Relaxed structures: I4/mmm In(101) on Im-3m Ta(110)

5 cells of In(101) on 6 of Ta(110), with [10-1] along [1-1-1]; the film is strained by −1.0% and −2.4% in the plane and +3.0% along its normal. The learned potential PET-MAD placed the film on the substrate, for up to three pairs of terminations. DFT then relaxed up to 6 Å on each side of the interface, with the rest of the substrate held and the rest of the film rigid, and the same atoms of each slab alone.

The interface (In25Ta30), relaxed in r2SCAN+rVV10:
55
Lattice="5.7054 0 0 -2.8527 8.0687 0 0 0 35.84" pbc="T T F"
Ta -0.95 2.687 6.602
Ta 1.902 2.687 6.602
Ta -1.901 5.377 6.602
Ta 0.951 5.377 6.602
Ta -2.852 8.066 6.602
Ta 0.001 8.066 6.602
Ta 0.951 1.344 8.807
Ta 3.804 1.344 8.807
Ta 0 4.034 8.807
Ta 2.853 4.034 8.807
Ta -0.951 6.723 8.807
Ta 1.902 6.723 8.807
Ta 0 0 11.172
Ta 2.853 0 11.172
Ta -0.951 2.69 11.172
Ta 1.902 2.69 11.172
Ta -1.902 5.379 11.172
Ta 0.951 5.379 11.172
Ta 0.936 1.341 13.482
Ta 3.798 1.354 13.493
Ta 0.002 4.036 13.536
Ta 2.854 4.036 13.473
Ta -0.94 6.727 13.479
Ta 1.9 6.719 13.49
Ta 1.859 2.757 15.719
Ta -1.839 5.308 15.72
Ta 2.825 0.034 15.757
Ta 1.011 5.49 15.849
Ta 2.831 8.03 15.775
Ta 4.719 2.594 15.865
In 1.176 1.418 18.177
In 2.91 3.938 18.205
In -1.378 6.687 18.196
In 4.201 0.039 18.302
In 0.049 4.119 18.267
In 4.047 3.241 21.033
In 1.19 4.856 21.039
In 1.176 1.614 21.149
In -1.677 6.476 21.143
In 4.05 0.006 21.19
In 4.576 1.57 23.89
In 1.723 3.184 23.89
In -1.13 4.798 23.89
In 1.723 6.411 23.89
In -1.13 8.025 23.89
In 2.699 1.562 26.618
In -0.153 3.175 26.618
In 2.7 4.789 26.618
In -0.153 6.403 26.618
In 2.7 8.017 26.618
In 0.825 1.564 29.374
In 3.678 3.178 29.374
In 0.825 4.792 29.374
In -2.028 6.406 29.374
In 0.825 8.019 29.374

The strained slab of I4/mmm In(101) alone (In25), relaxed in r2SCAN+rVV10:
25
Lattice="5.7054 0 0 -2.8527 8.0687 0 0 0 24" pbc="T T F"
In 0.31 0.005 6.521
In 3.163 1.619 6.521
In 0.311 3.233 6.521
In 3.163 4.847 6.521
In 0.31 6.46 6.521
In 4.037 0.021 9.235
In 1.185 1.635 9.235
In 4.037 3.248 9.235
In 1.185 4.862 9.235
In -1.668 6.476 9.235
In 2.127 0.06 11.982
In 4.98 1.674 11.982
In 2.127 3.287 11.982
In -0.725 4.901 11.982
In 2.127 6.515 11.982
In 0.251 0.051 14.711
In 3.104 1.665 14.711
In 0.251 3.279 14.711
In 3.104 4.893 14.711
In 0.251 6.506 14.711
In 4.082 0.054 17.467
In 1.23 1.668 17.467
In 4.082 3.282 17.467
In 1.23 4.895 17.467
In -1.623 6.509 17.467
